Relaxed structures from a DFT study of interstitial H in amorphous In-W oxide (In:W = 5:1)

They can include metastable forms and reference structures, such as a clean host or a free molecule. Learned potentials proposed many of the starting structures, and made any amorphous part.

A periodic cell (HIn50O105W10, charge -1), relaxed in r2SCAN:
166
Lattice="13.1623 0 0 0 13.1623 0 0 0 13.1623" pbc="T T T"
O 0.901 10.096 0.093
O 1.706 7.252 0.161
O 0.447 13.024 0.388
In 9.627 7.471 0.497
O 3.308 12.056 0.537
O 11.143 5.916 0.603
O 8.6 11.918 0.599
In 4.489 2.532 0.879
In 7.306 10.095 0.939
O 3.347 4.464 1.134
W 12.356 9.749 1.117
O 6.19 0.765 1.203
O 8.181 5.937 1.242
W 5.392 6.802 1.193
O 6.635 8.062 1.175
O 2.222 1.943 1.319
In 1.243 3.902 1.589
O 11.225 0.483 1.667
O 3.956 7.543 1.858
O 10.757 10.199 1.887
In 4.906 12.447 1.899
In 1.947 11.295 1.975
O 5.664 10.551 2.143
O 12.464 3.539 2.229
O 13.003 8.495 2.197
O 7.477 3.236 2.325
O 5.693 5.414 2.322
In 1.833 7.623 2.284
O 13.122 11.168 2.423
In 9.667 12.082 2.387
W 8.166 4.839 2.638
In 11.643 5.668 2.607
O 0.773 5.885 2.616
O 10.21 7.476 2.648
O 4.657 2.312 2.948
O 2.365 9.492 3.019
O 8.267 10.258 3.017
O 9.852 4.462 3.146
O 3.199 12.654 3.137
In 11.995 1.846 3.221
In 6.917 1.431 3.257
O 8.764 0.422 3.448
In 2.345 1.46 3.378
In 4.085 4.305 3.387
O 2.077 3.575 3.596
In 10.01 9.206 3.737
O 5.947 12.78 3.856
O 0.438 0.824 4.064
O 7.517 5.571 4.119
In 6.497 10.695 4.064
O 10.573 11.416 4.206
O 3.214 6.076 4.263
In 12.675 11.334 4.487
O 12.094 5.208 4.601
In 1.03 5.169 4.665
O 10.865 2.016 4.919
In 2.701 9.802 5.025
O 6.869 2.387 5.126
O 1.529 11.578 5.139
O 4.582 10.767 5.217
In 4.316 12.849 5.19
O 12.38 9.31 5.279
In 9.787 0.097 5.356
O 2.949 1.199 5.431
In 10.611 4.052 5.387
O 4.552 4.31 5.537
O 1.005 7.203 5.454
O 4.137 8.246 5.478
O 9.475 8.784 5.734
In 6.839 4.435 5.785
W 4.166 6.508 5.85
O 7.074 9.858 5.972
In 1.028 0.199 6.169
O 12.162 12.607 6.161
O 8.869 4.41 6.313
O 5.894 6.339 6.267
O 1.441 4.059 6.366
W 0.007 8.233 6.539
In 3.219 2.96 6.744
O 1.658 9.358 6.788
O 5.79 12.664 6.775
In 6.848 1.539 6.98
O 11.887 7.049 6.958
W 8.57 9.485 7.099
In 5.401 10.469 7.206
H 9.524 1.339 7.327
O 3.21 6.396 7.328
O 4.75 1.654 7.509
O 11.3 4.014 7.465
O 9.74 10.749 7.645
O 1.409 1.639 7.66
In 0.045 3.25 7.713
O 3.602 12.019 7.69
O 6.889 3.603 7.785
O 8.805 1.595 7.929
O 12.434 9.674 7.962
In 11.835 11.657 7.998
O 8.393 8.18 8.249
In 9.06 3.782 8.323
In 2.23 10.487 8.449
O 7.258 10.706 8.372
O 0.776 12.15 8.363
O 0.582 7.746 8.505
O 4.17 9.447 8.525
W 4.791 0.041 8.572
O 3.599 3.986 8.602
In 11.596 5.796 8.739
In 8.529 12.506 8.73
O 6.608 0.443 8.937
O 0.417 4.884 9.024
O 10.552 12.95 8.961
In 5.613 4.582 9.055
In 2.297 5.709 9.115
O 9.523 5.623 9.204
O 5.945 6.558 9.285
O 3.488 0.851 9.527
In 1.094 0.65 9.642
O 12.679 2.267 9.554
O 11.144 7.744 9.607
W 12.58 8.746 9.686
O 5.068 11.848 9.944
In 7.93 6.953 10.068
In 4.763 8.102 10.096
O 9.814 3.015 10.175
O 1.242 9.892 10.197
In 10.937 1.315 10.289
O 11.795 10.278 10.442
In 6.777 10.604 10.514
In 3.575 2.688 10.624
O 5.534 3.209 10.571
O 7.498 4.682 10.591
O 2.989 7.073 10.57
O 6.701 8.617 10.741
O 8.442 11.811 10.793
O 2.5 4.473 10.912
O 11.895 5.184 10.998
O 12.63 0.029 11.077
In 0.293 3.686 11.052
O 0.181 7.785 11.117
O 1.618 2.008 11.185
O 2.138 12.345 11.2
In 9.877 4.816 11.354
O 7.421 1.566 11.516
In 0.271 11.322 11.539
O 3.928 9.451 11.633
W 7.147 3.339 11.829
O 9.141 6.722 11.753
In 2.044 8.651 11.789
In 4.01 11.492 11.78
O 10.308 0.264 12.143
In 9.887 11.041 12.13
O 4.104 1.444 12.339
O 6.112 11.385 12.482
In 2.868 5.626 12.555
In 12.714 6.462 12.601
O 12.214 2.161 12.672
O 8.688 3.696 12.705
O 4.928 6.367 12.677
In 7.3 13.135 12.72
In 2.188 0.701 12.779
O 0.775 4.736 12.868
O 8.876 9.357 12.945
O 11.739 11.393 12.996
W 11.916 0.48 13.086
O 11.672 8.576 13.07
O 6.019 3.672 13.156

A periodic cell (HIn50O105W10, charge -1), relaxed in HSE06:
166
Lattice="13.1623 0 0 0 13.1623 0 0 0 13.1623" pbc="T T T"
O 6.036 3.66 0.007
O 1.715 7.258 0.143
O 0.862 10.104 0.076
O 0.436 13.036 0.368
In 9.627 7.458 0.483
O 11.177 5.967 0.623
O 8.598 11.919 0.595
O 3.296 12.043 0.563
In 4.447 2.594 0.877
In 7.299 10.089 0.959
O 3.337 4.495 1.115
W 12.344 9.767 1.088
O 6.185 0.756 1.241
W 5.361 6.811 1.23
O 6.596 8.065 1.218
O 2.205 1.978 1.307
O 8.188 5.935 1.257
O 11.23 0.507 1.645
In 1.253 3.949 1.589
O 3.93 7.544 1.892
O 10.755 10.223 1.874
In 4.889 12.46 1.912
In 1.935 11.33 2.031
O 5.669 10.583 2.149
O 12.486 3.578 2.215
In 1.805 7.668 2.241
O 12.988 8.521 2.164
O 7.509 3.235 2.348
O 5.672 5.426 2.347
O 13.115 11.175 2.43
In 9.693 12.089 2.37
W 8.195 4.836 2.641
In 11.664 5.698 2.617
O 0.789 5.928 2.646
O 10.203 7.492 2.64
O 4.631 2.349 2.931
O 2.347 9.506 3.036
O 8.24 10.268 3.011
O 9.877 4.481 3.133
O 3.198 12.697 3.138
In 12.011 1.876 3.172
In 6.934 1.426 3.263
O 8.76 0.402 3.422
In 2.393 1.523 3.36
In 4.106 4.327 3.433
O 2.102 3.631 3.586
In 9.955 9.212 3.705
O 5.94 12.792 3.869
O 0.483 0.944 4.035
O 7.539 5.547 4.117
In 6.487 10.718 4.066
O 10.563 11.393 4.195
O 3.255 6.086 4.324
In 12.652 11.253 4.496
O 12.111 5.199 4.597
In 1.042 5.177 4.686
O 10.877 2.019 4.856
In 2.688 9.817 5.036
O 6.853 2.369 5.133
O 1.508 11.593 5.088
O 4.56 10.783 5.214
In 4.316 12.861 5.193
In 9.769 0.105 5.33
O 12.414 9.276 5.309
O 2.975 1.22 5.418
In 10.647 4.03 5.385
O 1.023 7.17 5.54
O 4.58 4.3 5.566
O 4.125 8.265 5.56
O 9.434 8.811 5.709
In 6.858 4.422 5.782
W 4.191 6.528 5.884
In 1.008 0.254 6.046
O 7.048 9.87 5.961
O 12.202 12.581 6.129
O 5.922 6.348 6.23
O 8.892 4.343 6.293
O 1.468 4.034 6.366
W 0.018 8.217 6.583
In 3.254 2.96 6.749
O 1.647 9.394 6.79
O 5.755 12.656 6.786
In 6.83 1.539 6.993
O 11.896 7.046 6.989
W 8.546 9.493 7.085
In 5.379 10.454 7.194
H 9.465 1.305 7.294
O 3.273 6.367 7.376
O 4.758 1.639 7.527
O 11.34 4.008 7.453
O 1.361 1.589 7.624
O 9.716 10.745 7.624
In 0.076 3.25 7.725
O 3.604 11.998 7.731
O 6.896 3.613 7.78
O 8.777 1.571 7.921
O 12.402 9.672 7.98
In 11.857 11.669 7.966
O 8.387 8.186 8.223
In 9.067 3.761 8.302
O 7.241 10.698 8.351
O 0.596 7.786 8.512
O 4.168 9.447 8.531
In 2.217 10.478 8.466
O 0.751 12.105 8.453
W 4.793 0.013 8.581
O 3.623 3.958 8.619
In 11.598 5.774 8.738
In 8.544 12.477 8.72
O 6.609 0.396 8.928
O 10.561 12.939 8.934
O 0.438 4.886 9.033
In 5.635 4.559 9.074
In 2.332 5.666 9.134
O 9.52 5.605 9.181
O 5.949 6.532 9.316
O 3.506 0.845 9.523
In 1.091 0.641 9.626
O 12.691 2.268 9.556
O 11.167 7.72 9.609
W 12.569 8.752 9.694
O 5.064 11.852 9.972
O 9.822 2.991 10.131
In 7.926 6.959 10.058
In 4.761 8.1 10.081
O 1.233 9.879 10.209
In 10.948 1.3 10.259
O 11.802 10.246 10.474
In 6.771 10.615 10.503
In 3.586 2.666 10.631
O 5.538 3.203 10.596
O 7.504 4.645 10.593
O 3.003 7.053 10.569
O 6.692 8.631 10.698
O 8.477 11.744 10.757
O 2.523 4.449 10.928
O 11.877 5.142 10.99
O 12.63 0.028 11.074
In 0.3 3.665 11.057
O 0.173 7.771 11.115
O 1.626 1.989 11.162
O 2.15 12.337 11.229
In 9.848 4.795 11.298
In 0.275 11.332 11.529
O 7.402 1.547 11.559
O 3.909 9.441 11.62
O 9.136 6.702 11.735
W 7.145 3.32 11.842
In 2.034 8.636 11.767
In 4 11.468 11.806
O 10.317 0.289 12.121
In 9.865 11.024 12.152
O 4.086 1.469 12.372
In 2.87 5.638 12.54
O 6.115 11.387 12.477
In 12.7 6.435 12.557
O 12.224 2.157 12.662
O 8.694 3.681 12.679
O 4.918 6.381 12.72
In 2.181 0.705 12.783
O 0.777 4.745 12.849
In 7.267 13.135 12.773
O 8.856 9.345 12.972
O 11.716 11.415 12.983
W 11.911 0.487 13.063
O 11.64 8.615 13.063

A periodic cell (HIn50O105W10, charge -1), relaxed in r2SCAN:
166
Lattice="13.1623 0 0 0 13.1623 0 0 0 13.1623" pbc="T T T"
O 11.516 8.796 0.046
O 6.159 3.592 0.082
O 1.745 7.219 0.122
O 0.993 10.134 0.134
In 9.582 7.61 0.338
O 0.382 0.104 0.362
O 3.378 12.115 0.552
O 11.208 6.127 0.675
O 8.691 12.002 0.661
In 4.556 2.475 0.854
O 7.588 5.827 0.96
In 7.265 10.212 0.964
O 3.425 4.391 1.06
W 5.59 6.698 1.111
O 6.579 8.174 1.077
O 6.291 0.768 1.218
W 12.328 9.838 1.301
O 2.363 1.859 1.361
O 11.071 0.814 1.472
In 1.383 3.794 1.56
O 4.052 7.386 1.714
In 2.149 11.127 1.948
In 5.01 12.452 1.942
O 12.617 3.298 2.205
In 1.944 7.564 2.238
O 13.135 8.498 2.165
O 5.495 10.496 2.156
O 10.935 10.256 2.314
In 11.874 5.288 2.413
O 9.221 7.179 2.376
O 0.174 11.226 2.444
O 7.636 3.494 2.507
O 5.676 5.486 2.527
O 0.9 5.785 2.532
W 8.215 5.177 2.555
In 9.51 11.999 2.592
O 4.777 2.35 2.923
O 8.233 10.362 2.885
O 9.926 4.656 2.978
O 2.54 9.39 3.094
In 12.029 1.585 3.214
In 6.917 1.652 3.207
O 3.291 12.602 3.187
In 4.11 4.316 3.343
In 2.401 1.399 3.427
O 2.152 3.518 3.602
In 8.304 8.414 3.725
O 8.525 0.34 3.759
O 11.057 12.643 3.836
O 5.908 12.971 3.937
In 5.709 9.372 3.979
O 0.52 0.758 4.149
O 7.664 5.837 4.133
H 6.752 12.543 4.172
O 3.135 6.051 4.267
In 12.74 11.552 4.438
O 12.205 5.295 4.471
In 1.117 5.214 4.648
O 10.946 2.254 4.853
O 6.819 2.546 5.089
In 2.543 9.711 5.144
In 4.223 12.681 5.246
In 10.691 4.268 5.282
O 4.185 8.155 5.26
O 4.469 10.627 5.317
O 1.566 11.597 5.256
In 9.99 0.487 5.379
O 12.498 9.597 5.436
O 3.001 1.171 5.472
O 4.545 4.389 5.528
O 0.929 7.319 5.476
O 9.296 8.662 5.613
In 6.911 4.529 5.708
W 4.178 6.436 5.839
O 8.935 4.492 6.201
O 6.941 9.637 6.188
O 12.085 12.779 6.236
In 1.075 0.206 6.294
O 5.912 6.338 6.299
O 1.492 4.106 6.359
W 13.109 8.342 6.593
In 3.239 2.954 6.761
O 5.758 12.643 6.798
In 6.841 1.556 6.877
O 11.758 7.19 6.918
O 8.745 0.72 7.002
O 1.666 9.329 6.971
W 8.56 9.462 7.037
O 3.204 6.489 7.3
In 5.415 10.511 7.32
O 9.647 10.916 7.285
O 11.367 4.146 7.378
O 4.8 1.706 7.509
O 1.477 1.717 7.694
In 0.077 3.31 7.697
O 7.044 3.593 7.743
O 3.598 12.071 7.758
In 11.804 11.712 7.979
O 12.339 9.748 8.082
In 9.19 3.865 8.161
O 8.575 8.279 8.341
O 0.789 12.215 8.307
O 7.291 10.737 8.462
W 4.845 0.091 8.598
O 3.702 4.047 8.582
O 0.398 7.753 8.563
O 4.155 9.487 8.597
In 2.245 10.557 8.552
In 11.694 5.932 8.705
In 8.501 12.503 8.653
O 6.656 0.554 8.9
In 5.75 4.581 9.036
O 0.463 4.93 9.013
O 10.506 12.914 8.986
In 2.371 5.7 9.123
O 9.599 5.657 9.135
O 5.977 6.585 9.245
O 3.528 0.915 9.527
O 12.698 2.298 9.498
In 1.12 0.666 9.662
O 11.065 7.794 9.723
W 12.478 8.82 9.794
O 9.747 2.93 9.922
In 7.955 7.011 10.031
O 5.149 11.931 9.973
In 4.774 8.113 10.12
In 10.981 1.31 10.222
O 1.159 9.944 10.233
In 3.605 2.723 10.636
O 7.557 4.716 10.565
O 2.986 7.103 10.577
O 11.686 10.31 10.613
In 6.869 10.601 10.587
O 5.546 3.335 10.651
O 6.698 8.617 10.757
O 8.437 11.908 10.843
O 2.508 4.486 10.912
O 12.659 0.007 10.987
O 11.91 5.197 10.984
In 0.284 3.671 11.059
O 1.642 2.022 11.2
In 9.876 4.803 11.174
O 0.12 7.873 11.216
O 2.172 12.346 11.207
O 7.418 1.604 11.487
O 3.92 9.492 11.625
O 9.181 6.717 11.694
In 0.27 11.363 11.666
W 7.196 3.363 11.831
In 2.029 8.71 11.818
In 4.071 11.528 11.797
O 10.3 0.248 12.027
In 9.965 11.088 12.132
O 4.147 1.434 12.299
O 12.072 2.268 12.385
In 2.951 5.641 12.543
O 6.152 11.433 12.533
O 8.81 3.689 12.601
O 5.047 6.249 12.613
In 12.778 6.437 12.605
In 7.443 13.149 12.675
In 2.233 0.69 12.78
O 8.789 9.479 12.838
O 0.777 4.683 12.893
W 11.85 0.613 13.02
O 11.76 11.503 13.143

A periodic cell (HIn50O105W10, charge -1), relaxed in HSE06:
166
Lattice="13.1623 0 0 0 13.1623 0 0 0 13.1623" pbc="T T T"
O 11.48 8.862 0.04
O 6.171 3.568 0.068
O 1.743 7.21 0.096
O 0.969 10.146 0.124
O 0.402 0.074 0.311
In 9.61 7.633 0.327
O 3.383 12.098 0.559
O 11.265 6.196 0.692
O 8.688 12.018 0.655
In 4.54 2.509 0.866
O 7.528 5.824 0.99
In 7.258 10.197 0.973
O 3.412 4.388 1.058
W 5.554 6.701 1.149
O 6.525 8.177 1.099
O 6.271 0.757 1.232
W 12.331 9.867 1.276
O 2.351 1.855 1.372
O 11.133 0.819 1.461
In 1.392 3.801 1.569
O 4.012 7.389 1.724
In 2.137 11.147 1.959
In 4.997 12.456 1.957
O 13.119 8.52 2.126
O 12.632 3.317 2.208
In 1.912 7.588 2.202
O 5.527 10.525 2.191
O 9.186 7.191 2.349
O 10.959 10.294 2.299
In 11.893 5.296 2.408
O 0.172 11.243 2.445
O 7.643 3.51 2.519
W 8.225 5.184 2.547
O 5.62 5.513 2.571
O 0.913 5.803 2.551
In 9.5 11.989 2.585
O 4.791 2.377 2.916
O 9.936 4.682 2.911
O 8.262 10.341 2.86
O 2.503 9.399 3.088
In 12.031 1.608 3.206
In 6.904 1.675 3.204
O 3.283 12.616 3.185
In 2.379 1.401 3.432
In 4.106 4.31 3.388
O 2.155 3.52 3.602
O 8.497 0.342 3.71
In 8.302 8.416 3.72
O 11.023 12.636 3.85
O 5.894 13.001 3.948
In 5.717 9.373 4
O 0.506 0.792 4.147
O 7.683 5.816 4.128
H 6.741 12.58 4.168
O 3.132 6.027 4.328
In 12.713 11.541 4.436
O 12.211 5.269 4.462
In 1.119 5.213 4.663
O 10.911 2.258 4.816
O 6.845 2.545 5.1
In 2.537 9.727 5.13
O 1.546 11.601 5.233
In 4.225 12.685 5.242
In 9.929 0.511 5.322
In 10.721 4.258 5.309
O 4.185 8.141 5.278
O 4.454 10.631 5.316
O 12.502 9.585 5.439
O 2.997 1.16 5.468
O 0.906 7.302 5.514
O 4.554 4.376 5.553
O 9.258 8.648 5.625
In 6.937 4.525 5.709
W 4.189 6.431 5.857
O 8.96 4.467 6.206
O 6.923 9.633 6.208
O 12.114 12.756 6.222
In 1.064 0.2 6.28
O 5.922 6.318 6.288
O 1.502 4.084 6.359
W 13.104 8.345 6.604
In 3.249 2.941 6.771
O 5.724 12.625 6.809
In 6.837 1.562 6.888
O 11.758 7.204 6.938
O 1.664 9.343 6.948
O 8.706 0.658 6.951
W 8.535 9.441 7.049
O 3.238 6.475 7.323
In 5.403 10.505 7.322
O 9.627 10.873 7.302
O 11.4 4.148 7.381
O 4.808 1.69 7.502
O 1.464 1.702 7.684
In 0.105 3.322 7.721
O 7.06 3.599 7.743
O 3.598 12.06 7.804
In 11.818 11.723 7.968
O 12.339 9.764 8.083
In 9.196 3.887 8.171
O 8.54 8.261 8.344
O 0.796 12.213 8.313
In 2.232 10.543 8.541
O 7.28 10.731 8.463
W 4.851 0.073 8.603
O 3.722 4.034 8.592
O 0.404 7.79 8.558
O 4.15 9.487 8.594
In 8.508 12.477 8.631
In 11.706 5.934 8.702
O 6.663 0.528 8.881
O 10.504 12.93 8.941
In 5.766 4.568 9.041
O 0.48 4.95 9.02
In 2.401 5.674 9.139
O 9.622 5.66 9.143
O 5.976 6.564 9.285
O 3.564 0.927 9.523
O 12.709 2.304 9.505
In 1.127 0.663 9.653
O 11.088 7.797 9.714
W 12.482 8.832 9.789
O 9.768 2.925 9.898
O 5.159 11.944 9.992
In 7.938 7.017 10.057
In 4.767 8.118 10.105
In 10.988 1.302 10.197
O 1.164 9.943 10.23
In 3.625 2.719 10.643
O 5.568 3.317 10.645
O 7.571 4.692 10.555
O 2.997 7.095 10.566
O 11.707 10.307 10.604
In 6.877 10.611 10.584
O 6.68 8.634 10.736
O 8.459 11.883 10.83
O 2.532 4.474 10.926
O 12.667 0.001 10.958
O 11.911 5.165 10.994
In 0.291 3.644 11.073
O 1.662 2.011 11.178
In 9.872 4.803 11.158
O 0.108 7.878 11.216
O 2.19 12.346 11.217
O 7.433 1.591 11.516
O 3.896 9.484 11.614
O 9.172 6.71 11.704
In 0.284 11.374 11.653
W 7.204 3.346 11.827
In 2.019 8.695 11.797
In 4.066 11.504 11.802
O 10.328 0.273 12.011
In 9.944 11.1 12.156
O 4.138 1.469 12.324
O 12.12 2.251 12.391
In 2.954 5.632 12.549
O 6.152 11.423 12.53
O 8.81 3.694 12.581
In 12.796 6.405 12.571
O 5.029 6.236 12.661
In 7.402 13.146 12.707
In 2.246 0.695 12.777
O 0.788 4.67 12.89
O 8.776 9.485 12.851
W 11.871 0.604 13.002
O 11.751 11.527 13.116
